Relaxed structures from a DFT study of ZnEt2 adsorbed on Ru(0001), with a quarter layer of O in hcp hollows (2×2)

They can include metastable forms and reference structures, such as a clean host or a free molecule. Learned potentials proposed many of the starting structures, and made any amorphous part.

A slab (C4H10O7Ru112Zn), relaxed in r2SCAN+rVV10 with the first 56 atoms held:
134
Lattice="14.2712 0 0 -7.1356 12.3592 0 0 0 31" pbc="T T F"
Ru 4.077 0.589 5
Ru 11.213 0.589 5
Ru -0.51 1.471 5
Ru 6.626 1.471 5
Ru 2.039 2.354 5
Ru 9.174 2.354 5
Ru 4.587 3.237 5
Ru 11.723 3.237 5
Ru 0 4.12 5
Ru 7.136 4.12 5
Ru 2.548 5.003 5
Ru 9.684 5.003 5
Ru -2.039 5.885 5
Ru 5.097 5.885 5
Ru 0.51 6.768 5
Ru 7.645 6.768 5
Ru -4.077 7.651 5
Ru 3.058 7.651 5
Ru -1.529 8.534 5
Ru 5.607 8.534 5
Ru 1.019 9.416 5
Ru 8.155 9.416 5
Ru -3.568 10.299 5
Ru 3.568 10.299 5
Ru -1.019 11.182 5
Ru 6.116 11.182 5
Ru -5.606 12.065 5
Ru 1.529 12.065 5
Ru 5.606 0.294 7.126
Ru 12.742 0.294 7.126
Ru 1.019 1.177 7.126
Ru 8.155 1.177 7.126
Ru 3.568 2.06 7.126
Ru 10.703 2.06 7.126
Ru -1.019 2.943 7.126
Ru 6.116 2.943 7.126
Ru 1.529 3.825 7.126
Ru 8.665 3.825 7.126
Ru 4.077 4.708 7.126
Ru 11.213 4.708 7.126
Ru -0.51 5.591 7.126
Ru 6.626 5.591 7.126
Ru 2.039 6.474 7.126
Ru 9.174 6.474 7.126
Ru -2.549 7.357 7.126
Ru 4.587 7.357 7.126
Ru 0 8.239 7.126
Ru 7.136 8.239 7.126
Ru -4.587 9.122 7.126
Ru 2.548 9.122 7.126
Ru -2.039 10.005 7.126
Ru 5.097 10.005 7.126
Ru 0.51 10.888 7.126
Ru 7.645 10.888 7.126
Ru -4.077 11.771 7.126
Ru 3.058 11.771 7.126
Ru 4.075 0.589 9.217
Ru 9.177 2.354 9.213
Ru -0.001 4.117 9.216
Ru 5.095 5.883 9.218
Ru -4.078 7.647 9.22
Ru 1.021 9.41 9.211
Ru 6.116 11.18 9.217
Ru 11.232 0.608 9.276
Ru 6.634 1.448 9.266
Ru -0.541 1.475 9.279
Ru 2.057 2.374 9.277
Ru 4.557 3.246 9.277
Ru 11.731 3.208 9.279
Ru 7.15 4.138 9.275
Ru 2.556 4.975 9.278
Ru 9.652 5.003 9.277
Ru -2.022 5.899 9.279
Ru 7.652 6.737 9.278
Ru 0.48 6.769 9.278
Ru 3.076 7.67 9.276
Ru -1.524 8.518 9.275
Ru 5.579 8.539 9.278
Ru 8.168 9.434 9.282
Ru -3.576 10.3 9.281
Ru 3.578 10.27 9.274
Ru -1.002 11.189 9.261
Ru -5.601 12.038 9.277
Ru 1.499 12.064 9.272
Ru 1.016 1.178 11.274
Ru 6.112 2.936 11.277
Ru 11.208 4.703 11.275
Ru 2.036 6.475 11.274
Ru 7.131 8.234 11.277
Ru 3.051 11.767 11.274
Ru 5.674 0.287 11.354
Ru 12.711 0.379 11.373
Ru 8.119 1.133 11.355
Ru 10.795 2.039 11.375
Ru 3.535 2.154 11.369
Ru -1.078 2.876 11.372
Ru 1.619 3.81 11.372
Ru 8.632 3.904 11.371
Ru 4.019 4.643 11.372
Ru 6.715 5.569 11.372
Ru -0.542 5.676 11.368
Ru 9.107 6.394 11.365
Ru -2.458 7.328 11.364
Ru 4.559 7.44 11.37
Ru -0.048 8.173 11.363
Ru 2.649 9.105 11.368
Ru -4.629 9.206 11.366
Ru 5.04 9.938 11.371
Ru -2.055 10.002 11.356
Ru 7.738 10.871 11.368
Ru 0.492 10.957 11.382
Ru -4.144 11.716 11.358
O 4.053 0.606 12.504
O 9.19 2.37 12.52
O -0.001 4.121 12.499
O 5.096 5.885 12.504
O -4.089 7.622 12.48
O 1.05 9.386 12.509
O 6.12 11.181 12.499
Zn 7.197 0.006 13.546
C -2.409 10 13.489
H -3.46 9.732 13.652
H -2.323 11.052 13.784
H -1.635 8.06 14.118
H -0.472 9.374 14.283
C -1.531 9.122 14.363
H 5.304 2.071 14.612
H 6.923 2.776 14.606
C 6.253 2.107 15.156
C 6.86 0.713 15.327
H -1.822 9.238 15.414
H 6.185 0.041 15.862
H 7.803 0.749 15.877
H 6.052 2.581 16.123

A slab (C4H10O7Ru112Zn), relaxed in r2SCAN+rVV10 with the first 56 atoms held:
134
Lattice="14.2712 0 0 -7.1356 12.3592 0 0 0 31" pbc="T T F"
Ru 4.077 0.589 5
Ru 11.213 0.589 5
Ru -0.51 1.471 5
Ru 6.626 1.471 5
Ru 2.039 2.354 5
Ru 9.174 2.354 5
Ru 4.587 3.237 5
Ru 11.723 3.237 5
Ru 0 4.12 5
Ru 7.136 4.12 5
Ru 2.548 5.003 5
Ru 9.684 5.003 5
Ru -2.039 5.885 5
Ru 5.097 5.885 5
Ru 0.51 6.768 5
Ru 7.645 6.768 5
Ru -4.077 7.651 5
Ru 3.058 7.651 5
Ru -1.529 8.534 5
Ru 5.607 8.534 5
Ru 1.019 9.416 5
Ru 8.155 9.416 5
Ru -3.568 10.299 5
Ru 3.568 10.299 5
Ru -1.019 11.182 5
Ru 6.116 11.182 5
Ru -5.606 12.065 5
Ru 1.529 12.065 5
Ru 5.606 0.294 7.126
Ru 12.742 0.294 7.126
Ru 1.019 1.177 7.126
Ru 8.155 1.177 7.126
Ru 3.568 2.06 7.126
Ru 10.703 2.06 7.126
Ru -1.019 2.943 7.126
Ru 6.116 2.943 7.126
Ru 1.529 3.825 7.126
Ru 8.665 3.825 7.126
Ru 4.077 4.708 7.126
Ru 11.213 4.708 7.126
Ru -0.51 5.591 7.126
Ru 6.626 5.591 7.126
Ru 2.039 6.474 7.126
Ru 9.174 6.474 7.126
Ru -2.549 7.357 7.126
Ru 4.587 7.357 7.126
Ru 0 8.239 7.126
Ru 7.136 8.239 7.126
Ru -4.587 9.122 7.126
Ru 2.548 9.122 7.126
Ru -2.039 10.005 7.126
Ru 5.097 10.005 7.126
Ru 0.51 10.888 7.126
Ru 7.645 10.888 7.126
Ru -4.077 11.771 7.126
Ru 3.058 11.771 7.126
Ru 4.076 0.586 9.219
Ru 9.175 2.349 9.219
Ru 0.001 4.118 9.218
Ru 5.097 5.881 9.218
Ru -4.08 7.648 9.218
Ru 1.019 9.415 9.213
Ru 6.117 11.181 9.217
Ru 11.23 0.606 9.281
Ru 6.634 1.441 9.279
Ru -0.539 1.476 9.279
Ru 2.056 2.375 9.28
Ru 4.557 3.242 9.28
Ru 11.73 3.206 9.279
Ru 7.154 4.14 9.276
Ru 2.557 4.973 9.281
Ru 9.655 5.007 9.277
Ru -2.022 5.904 9.279
Ru 7.655 6.737 9.276
Ru 0.481 6.77 9.279
Ru 3.076 7.668 9.271
Ru -1.524 8.504 9.273
Ru 5.58 8.539 9.278
Ru 8.175 9.437 9.276
Ru -3.597 10.304 9.277
Ru 3.578 10.272 9.274
Ru -1.003 11.204 9.275
Ru -5.597 12.034 9.277
Ru 1.5 12.071 9.281
Ru 1.018 1.173 11.274
Ru 6.115 2.941 11.273
Ru 11.209 4.706 11.273
Ru 2.034 6.475 11.305
Ru 7.139 8.236 11.272
Ru 2.641 9.106 11.341
Ru -2.041 10.003 11.27
Ru 3.051 11.762 11.307
Ru 5.698 0.274 11.375
Ru 12.723 0.379 11.364
Ru 8.088 1.115 11.366
Ru 10.796 2.047 11.37
Ru 3.538 2.144 11.372
Ru -1.08 2.871 11.371
Ru 1.619 3.799 11.372
Ru 8.635 3.909 11.371
Ru 4.025 4.633 11.367
Ru 6.724 5.57 11.371
Ru -0.551 5.669 11.367
Ru 9.117 6.404 11.371
Ru -2.457 7.339 11.373
Ru 4.57 7.443 11.361
Ru -0.074 8.18 11.356
Ru -4.616 9.205 11.372
Ru 5.046 9.929 11.365
Ru 7.744 10.867 11.371
Ru 0.466 10.967 11.365
Ru -4.136 11.703 11.372
O 4.078 0.588 12.502
O 9.173 2.347 12.501
O -0.005 4.117 12.499
O 5.104 5.885 12.495
O -4.075 7.647 12.502
O 1.009 9.412 12.532
O 6.121 11.175 12.496
H 1.48 6.913 13.11
H 2.499 11.73 13.232
H 3.166 6.477 13.741
H 4.198 11.498 13.869
C 2.177 6.859 14.008
C 3.16 11.672 14.152
Zn 2.369 8.797 14.335
H 10.221 0.325 14.562
H 1.458 4.907 14.682
C 1.498 5.945 15.022
C 2.622 10.586 15.072
H 0.474 6.264 15.226
H 1.64 10.883 15.459
H 3.287 10.506 15.937
H 2.047 5.962 15.966

A slab (C4H10O7Ru112Zn), relaxed in r2SCAN+rVV10 with the first 56 atoms held:
134
Lattice="14.2712 0 0 -7.1356 12.3592 0 0 0 31" pbc="T T F"
Ru 4.077 0.589 5
Ru 11.213 0.589 5
Ru -0.51 1.471 5
Ru 6.626 1.471 5
Ru 2.039 2.354 5
Ru 9.174 2.354 5
Ru 4.587 3.237 5
Ru 11.723 3.237 5
Ru 0 4.12 5
Ru 7.136 4.12 5
Ru 2.548 5.003 5
Ru 9.684 5.003 5
Ru -2.039 5.885 5
Ru 5.097 5.885 5
Ru 0.51 6.768 5
Ru 7.645 6.768 5
Ru -4.077 7.651 5
Ru 3.058 7.651 5
Ru -1.529 8.534 5
Ru 5.607 8.534 5
Ru 1.019 9.416 5
Ru 8.155 9.416 5
Ru -3.568 10.299 5
Ru 3.568 10.299 5
Ru -1.019 11.182 5
Ru 6.116 11.182 5
Ru -5.606 12.065 5
Ru 1.529 12.065 5
Ru 5.606 0.294 7.126
Ru 12.742 0.294 7.126
Ru 1.019 1.177 7.126
Ru 8.155 1.177 7.126
Ru 3.568 2.06 7.126
Ru 10.703 2.06 7.126
Ru -1.019 2.943 7.126
Ru 6.116 2.943 7.126
Ru 1.529 3.825 7.126
Ru 8.665 3.825 7.126
Ru 4.077 4.708 7.126
Ru 11.213 4.708 7.126
Ru -0.51 5.591 7.126
Ru 6.626 5.591 7.126
Ru 2.039 6.474 7.126
Ru 9.174 6.474 7.126
Ru -2.549 7.357 7.126
Ru 4.587 7.357 7.126
Ru 0 8.239 7.126
Ru 7.136 8.239 7.126
Ru -4.587 9.122 7.126
Ru 2.548 9.122 7.126
Ru -2.039 10.005 7.126
Ru 5.097 10.005 7.126
Ru 0.51 10.888 7.126
Ru 7.645 10.888 7.126
Ru -4.077 11.771 7.126
Ru 3.058 11.771 7.126
Ru 4.079 0.586 9.216
Ru 9.176 2.348 9.214
Ru 0.001 4.117 9.218
Ru 5.092 5.883 9.212
Ru -4.073 7.649 9.215
Ru 1.019 9.414 9.216
Ru 6.115 11.18 9.219
Ru 11.229 0.612 9.276
Ru 6.634 1.44 9.275
Ru -0.538 1.478 9.278
Ru 2.056 2.371 9.278
Ru 4.558 3.239 9.274
Ru 11.734 3.211 9.276
Ru 7.148 4.144 9.271
Ru 2.556 4.972 9.276
Ru 9.661 5.005 9.267
Ru -2.017 5.904 9.276
Ru 7.641 6.746 9.264
Ru 0.484 6.772 9.279
Ru 3.073 7.672 9.278
Ru -1.52 8.503 9.277
Ru 5.593 8.534 9.278
Ru 8.159 9.42 9.28
Ru -3.593 10.305 9.278
Ru 3.573 10.273 9.279
Ru -1.001 11.204 9.279
Ru -5.597 12.039 9.281
Ru 1.501 12.069 9.279
Ru 1.017 1.178 11.277
Ru 6.116 2.945 11.274
Ru 11.209 4.709 11.28
Ru 9.14 6.425 11.348
Ru 2.041 6.47 11.274
Ru -2.036 10.002 11.274
Ru 3.056 11.772 11.275
Ru 5.702 0.275 11.375
Ru 12.708 0.389 11.364
Ru 8.095 1.109 11.373
Ru 10.796 2.043 11.371
Ru 3.539 2.139 11.37
Ru -1.077 2.877 11.371
Ru 1.621 3.804 11.372
Ru 8.646 3.872 11.352
Ru 4.016 4.629 11.364
Ru 6.706 5.565 11.388
Ru -0.535 5.672 11.371
Ru -2.443 7.335 11.369
Ru 4.554 7.43 11.365
Ru -0.053 8.171 11.371
Ru 7.141 8.246 11.359
Ru 2.646 9.104 11.371
Ru -4.602 9.206 11.358
Ru 5.033 9.943 11.363
Ru 7.745 10.879 11.366
Ru 0.482 10.97 11.372
Ru -4.133 11.701 11.366
O 4.079 0.582 12.499
O 9.186 2.328 12.52
O 0.003 4.117 12.505
O 5.056 5.867 12.503
O -4.043 7.66 12.503
O 1.025 9.413 12.499
O 6.102 11.204 12.482
Zn 8.176 5.252 13.541
C 7.302 8.52 13.5
H 7.425 9.596 13.67
H 8.258 8.059 13.771
H 5.216 8.438 14.142
H -3.222 5.618 14.301
H 6.073 6.918 14.346
H 10.701 3.883 14.363
C 6.188 8.003 14.394
C 10.596 4.826 14.91
C 9.133 5.131 15.235
H 6.401 8.268 15.437
H 8.685 4.345 15.846
H 11.204 4.737 15.816
H 9.028 6.078 15.771

A slab (C4H10O7Ru112Zn), relaxed in r2SCAN+rVV10 with the first 56 atoms held:
134
Lattice="14.2712 0 0 -7.1356 12.3592 0 0 0 31" pbc="T T F"
Ru 4.077 0.589 5
Ru 11.213 0.589 5
Ru -0.51 1.471 5
Ru 6.626 1.471 5
Ru 2.039 2.354 5
Ru 9.174 2.354 5
Ru 4.587 3.237 5
Ru 11.723 3.237 5
Ru 0 4.12 5
Ru 7.136 4.12 5
Ru 2.548 5.003 5
Ru 9.684 5.003 5
Ru -2.039 5.885 5
Ru 5.097 5.885 5
Ru 0.51 6.768 5
Ru 7.645 6.768 5
Ru -4.077 7.651 5
Ru 3.058 7.651 5
Ru -1.529 8.534 5
Ru 5.607 8.534 5
Ru 1.019 9.416 5
Ru 8.155 9.416 5
Ru -3.568 10.299 5
Ru 3.568 10.299 5
Ru -1.019 11.182 5
Ru 6.116 11.182 5
Ru -5.606 12.065 5
Ru 1.529 12.065 5
Ru 5.606 0.294 7.126
Ru 12.742 0.294 7.126
Ru 1.019 1.177 7.126
Ru 8.155 1.177 7.126
Ru 3.568 2.06 7.126
Ru 10.703 2.06 7.126
Ru -1.019 2.943 7.126
Ru 6.116 2.943 7.126
Ru 1.529 3.825 7.126
Ru 8.665 3.825 7.126
Ru 4.077 4.708 7.126
Ru 11.213 4.708 7.126
Ru -0.51 5.591 7.126
Ru 6.626 5.591 7.126
Ru 2.039 6.474 7.126
Ru 9.174 6.474 7.126
Ru -2.549 7.357 7.126
Ru 4.587 7.357 7.126
Ru 0 8.239 7.126
Ru 7.136 8.239 7.126
Ru -4.587 9.122 7.126
Ru 2.548 9.122 7.126
Ru -2.039 10.005 7.126
Ru 5.097 10.005 7.126
Ru 0.51 10.888 7.126
Ru 7.645 10.888 7.126
Ru -4.077 11.771 7.126
Ru 3.058 11.771 7.126
Ru 4.078 0.584 9.218
Ru 9.173 2.35 9.219
Ru 0 4.116 9.214
Ru 5.098 5.884 9.218
Ru -4.079 7.648 9.218
Ru 1.019 9.413 9.219
Ru 6.117 11.181 9.218
Ru 11.23 0.608 9.279
Ru 6.636 1.44 9.276
Ru -0.541 1.475 9.277
Ru 2.056 2.372 9.273
Ru 4.559 3.24 9.279
Ru 11.73 3.206 9.276
Ru 7.155 4.139 9.276
Ru 2.559 4.975 9.272
Ru 9.655 5.007 9.277
Ru -2.024 5.906 9.275
Ru 7.655 6.737 9.277
Ru 0.481 6.774 9.279
Ru 3.076 7.67 9.28
Ru -1.521 8.504 9.279
Ru 5.578 8.539 9.279
Ru 8.173 9.437 9.279
Ru -3.597 10.304 9.279
Ru 3.576 10.269 9.279
Ru -1.001 11.203 9.276
Ru -5.598 12.034 9.28
Ru 1.499 12.07 9.278
Ru 1.018 1.179 11.298
Ru 6.119 2.939 11.272
Ru 1.619 3.803 11.342
Ru 11.211 4.705 11.271
Ru 2.034 6.472 11.303
Ru 7.136 8.235 11.273
Ru -2.04 10.003 11.273
Ru 3.055 11.768 11.274
Ru 5.701 0.275 11.373
Ru 12.705 0.373 11.365
Ru 8.098 1.108 11.372
Ru 10.798 2.041 11.374
Ru 3.548 2.146 11.366
Ru -1.085 2.88 11.365
Ru 8.636 3.906 11.371
Ru 4.029 4.632 11.363
Ru 6.725 5.569 11.371
Ru -0.557 5.667 11.36
Ru 9.117 6.405 11.372
Ru -2.457 7.336 11.374
Ru 4.569 7.443 11.364
Ru -0.067 8.178 11.367
Ru 2.642 9.111 11.371
Ru -4.616 9.206 11.372
Ru 5.038 9.936 11.372
Ru 7.736 10.86 11.37
Ru 0.479 10.973 11.371
Ru -4.129 11.695 11.365
O 4.077 0.589 12.5
O 9.178 2.35 12.502
O -0.003 4.115 12.531
O 5.104 5.88 12.496
O -4.076 7.649 12.502
O 1.016 9.414 12.499
O 6.119 11.183 12.501
H 1.362 6.279 13.107
H 1.513 1.149 13.218
H 3.112 6.252 13.716
H -0.096 1.604 13.94
C 2.062 6.112 13.99
C 0.932 1.324 14.172
Zn 1.784 4.182 14.263
H 0.917 0.329 14.628
H 1.832 8.161 14.72
C 1.669 2.375 14.984
C 1.639 7.134 15.041
H 2.686 2.033 15.203
H 0.575 7.055 15.272
H 1.164 2.479 15.953
H 2.194 6.967 15.967

A slab (C4H10O7Ru112Zn), relaxed in r2SCAN+rVV10 with the first 56 atoms held:
134
Lattice="14.2712 0 0 -7.1356 12.3592 0 0 0 31" pbc="T T F"
Ru 4.077 0.589 5
Ru 11.213 0.589 5
Ru -0.51 1.471 5
Ru 6.626 1.471 5
Ru 2.039 2.354 5
Ru 9.174 2.354 5
Ru 4.587 3.237 5
Ru 11.723 3.237 5
Ru 0 4.12 5
Ru 7.136 4.12 5
Ru 2.548 5.003 5
Ru 9.684 5.003 5
Ru -2.039 5.885 5
Ru 5.097 5.885 5
Ru 0.51 6.768 5
Ru 7.645 6.768 5
Ru -4.077 7.651 5
Ru 3.058 7.651 5
Ru -1.529 8.534 5
Ru 5.607 8.534 5
Ru 1.019 9.416 5
Ru 8.155 9.416 5
Ru -3.568 10.299 5
Ru 3.568 10.299 5
Ru -1.019 11.182 5
Ru 6.116 11.182 5
Ru -5.606 12.065 5
Ru 1.529 12.065 5
Ru 5.606 0.294 7.126
Ru 12.742 0.294 7.126
Ru 1.019 1.177 7.126
Ru 8.155 1.177 7.126
Ru 3.568 2.06 7.126
Ru 10.703 2.06 7.126
Ru -1.019 2.943 7.126
Ru 6.116 2.943 7.126
Ru 1.529 3.825 7.126
Ru 8.665 3.825 7.126
Ru 4.077 4.708 7.126
Ru 11.213 4.708 7.126
Ru -0.51 5.591 7.126
Ru 6.626 5.591 7.126
Ru 2.039 6.474 7.126
Ru 9.174 6.474 7.126
Ru -2.549 7.357 7.126
Ru 4.587 7.357 7.126
Ru 0 8.239 7.126
Ru 7.136 8.239 7.126
Ru -4.587 9.122 7.126
Ru 2.548 9.122 7.126
Ru -2.039 10.005 7.126
Ru 5.097 10.005 7.126
Ru 0.51 10.888 7.126
Ru 7.645 10.888 7.126
Ru -4.077 11.771 7.126
Ru 3.058 11.771 7.126
Ru 4.079 0.587 9.218
Ru 9.175 2.351 9.218
Ru 0 4.116 9.218
Ru 5.097 5.883 9.218
Ru -4.079 7.647 9.214
Ru 1.017 9.414 9.219
Ru 6.114 11.179 9.218
Ru 11.231 0.61 9.277
Ru 6.635 1.441 9.279
Ru -0.54 1.477 9.278
Ru 2.057 2.375 9.277
Ru 4.556 3.242 9.277
Ru 11.732 3.206 9.277
Ru 7.154 4.139 9.28
Ru 2.557 4.972 9.277
Ru 9.653 5.006 9.277
Ru -2.02 5.902 9.275
Ru 7.654 6.736 9.276
Ru 0.481 6.771 9.28
Ru 3.077 7.671 9.279
Ru -1.519 8.502 9.273
Ru 5.577 8.537 9.281
Ru 8.17 9.437 9.271
Ru -3.595 10.304 9.273
Ru 3.576 10.269 9.279
Ru -1 11.201 9.279
Ru -5.6 12.037 9.277
Ru 1.5 12.069 9.281
Ru 1.016 1.179 11.272
Ru 6.113 2.941 11.273
Ru 11.21 4.705 11.271
Ru 2.037 6.47 11.274
Ru 7.139 8.239 11.298
Ru -4.62 9.2 11.338
Ru -2.041 10.002 11.301
Ru 3.057 11.77 11.274
Ru 5.701 0.286 11.368
Ru 12.712 0.381 11.372
Ru 8.096 1.109 11.372
Ru 10.796 2.041 11.373
Ru 3.537 2.147 11.371
Ru -1.078 2.875 11.372
Ru 1.621 3.808 11.373
Ru 8.636 3.91 11.373
Ru 4.019 4.639 11.372
Ru 6.717 5.564 11.367
Ru -0.542 5.675 11.372
Ru 9.124 6.4 11.367
Ru -2.462 7.325 11.359
Ru 4.549 7.436 11.369
Ru -0.053 8.164 11.365
Ru 2.643 9.103 11.374
Ru 5.031 9.943 11.366
Ru 7.74 10.879 11.367
Ru 0.489 10.975 11.37
Ru -4.147 11.712 11.36
O 4.074 0.586 12.5
O 9.174 2.353 12.502
O 0 4.12 12.501
O 5.103 5.885 12.501
O -4.078 7.651 12.539
O 1.017 9.411 12.5
O 6.12 11.179 12.499
H -2.46 10.506 13.129
H 7.099 8.735 13.228
H -1.834 8.854 13.659
H 7.686 7.168 13.944
C -2.317 9.782 13.992
C 7.31 8.165 14.181
Zn -4.202 9.298 14.307
H 6.316 8.055 14.626
H -0.435 10.678 14.641
C 8.28 8.984 15.016
C -1.451 10.508 15.011
H 7.836 9.955 15.256
H -1.877 11.476 15.279
H -1.368 9.915 15.925
H 8.429 8.47 15.973

A slab (C4H10O7Ru112Zn), relaxed in r2SCAN+rVV10 with the first 56 atoms held:
134
Lattice="14.2712 0 0 -7.1356 12.3592 0 0 0 31" pbc="T T F"
Ru 4.077 0.589 5
Ru 11.213 0.589 5
Ru -0.51 1.471 5
Ru 6.626 1.471 5
Ru 2.039 2.354 5
Ru 9.174 2.354 5
Ru 4.587 3.237 5
Ru 11.723 3.237 5
Ru 0 4.12 5
Ru 7.136 4.12 5
Ru 2.548 5.003 5
Ru 9.684 5.003 5
Ru -2.039 5.885 5
Ru 5.097 5.885 5
Ru 0.51 6.768 5
Ru 7.645 6.768 5
Ru -4.077 7.651 5
Ru 3.058 7.651 5
Ru -1.529 8.534 5
Ru 5.607 8.534 5
Ru 1.019 9.416 5
Ru 8.155 9.416 5
Ru -3.568 10.299 5
Ru 3.568 10.299 5
Ru -1.019 11.182 5
Ru 6.116 11.182 5
Ru -5.606 12.065 5
Ru 1.529 12.065 5
Ru 5.606 0.294 7.126
Ru 12.742 0.294 7.126
Ru 1.019 1.177 7.126
Ru 8.155 1.177 7.126
Ru 3.568 2.06 7.126
Ru 10.703 2.06 7.126
Ru -1.019 2.943 7.126
Ru 6.116 2.943 7.126
Ru 1.529 3.825 7.126
Ru 8.665 3.825 7.126
Ru 4.077 4.708 7.126
Ru 11.213 4.708 7.126
Ru -0.51 5.591 7.126
Ru 6.626 5.591 7.126
Ru 2.039 6.474 7.126
Ru 9.174 6.474 7.126
Ru -2.549 7.357 7.126
Ru 4.587 7.357 7.126
Ru 0 8.239 7.126
Ru 7.136 8.239 7.126
Ru -4.587 9.122 7.126
Ru 2.548 9.122 7.126
Ru -2.039 10.005 7.126
Ru 5.097 10.005 7.126
Ru 0.51 10.888 7.126
Ru 7.645 10.888 7.126
Ru -4.077 11.771 7.126
Ru 3.058 11.771 7.126
Ru 4.074 0.586 9.217
Ru 9.176 2.352 9.218
Ru 0 4.116 9.219
Ru 5.097 5.881 9.218
Ru -4.077 7.649 9.219
Ru 1.019 9.412 9.213
Ru 6.114 11.18 9.219
Ru 11.231 0.606 9.28
Ru 6.632 1.443 9.277
Ru -0.54 1.475 9.281
Ru 2.056 2.376 9.277
Ru 4.556 3.243 9.277
Ru 11.732 3.206 9.28
Ru 7.154 4.141 9.276
Ru 2.557 4.972 9.276
Ru 9.654 5.008 9.277
Ru -2.021 5.905 9.28
Ru 7.654 6.738 9.277
Ru 0.479 6.772 9.277
Ru 3.078 7.667 9.273
Ru -1.521 8.503 9.281
Ru 5.579 8.537 9.28
Ru 8.174 9.436 9.28
Ru -3.595 10.303 9.283
Ru 3.579 10.269 9.272
Ru -1.007 11.202 9.272
Ru -5.598 12.035 9.279
Ru 1.503 12.07 9.272
Ru 1.019 1.176 11.274
Ru 6.113 2.944 11.272
Ru 11.21 4.705 11.274
Ru 2.037 6.471 11.271
Ru 7.135 8.235 11.274
Ru -2.03 10.002 11.307
Ru 0.475 10.967 11.334
Ru 3.053 11.765 11.303
Ru 5.703 0.285 11.366
Ru 12.721 0.38 11.371
Ru 8.086 1.12 11.359
Ru 10.798 2.049 11.37
Ru 3.537 2.149 11.37
Ru -1.079 2.873 11.372
Ru 1.621 3.807 11.373
Ru 8.634 3.912 11.371
Ru 4.019 4.641 11.371
Ru 6.718 5.573 11.373
Ru -0.538 5.674 11.373
Ru 9.116 6.404 11.372
Ru -2.457 7.326 11.369
Ru 4.556 7.44 11.372
Ru -0.048 8.162 11.367
Ru 2.64 9.09 11.354
Ru -4.623 9.203 11.37
Ru 5.046 9.93 11.365
Ru 7.74 10.868 11.374
Ru -4.143 11.709 11.366
O 4.081 0.591 12.495
O 9.169 2.351 12.5
O -0.001 4.117 12.502
O 5.098 5.886 12.501
O -4.071 7.649 12.501
O 1.028 9.414 12.538
O 6.115 11.176 12.501
H 2.47 12.159 13.126
H -1.707 9.559 13.251
H 3.325 10.616 13.672
H -2.305 11.16 13.891
C 2.756 11.496 14.002
C -1.971 10.162 14.173
Zn 0.942 10.799 14.376
H 11.678 0.252 14.574
H -2.83 9.619 14.58
C 3.561 12.342 14.975
C -0.765 10.196 15.102
H 10.173 0.907 15.226
H -0.572 9.191 15.494
H 3.729 11.79 15.903
H -1.01 10.825 15.964
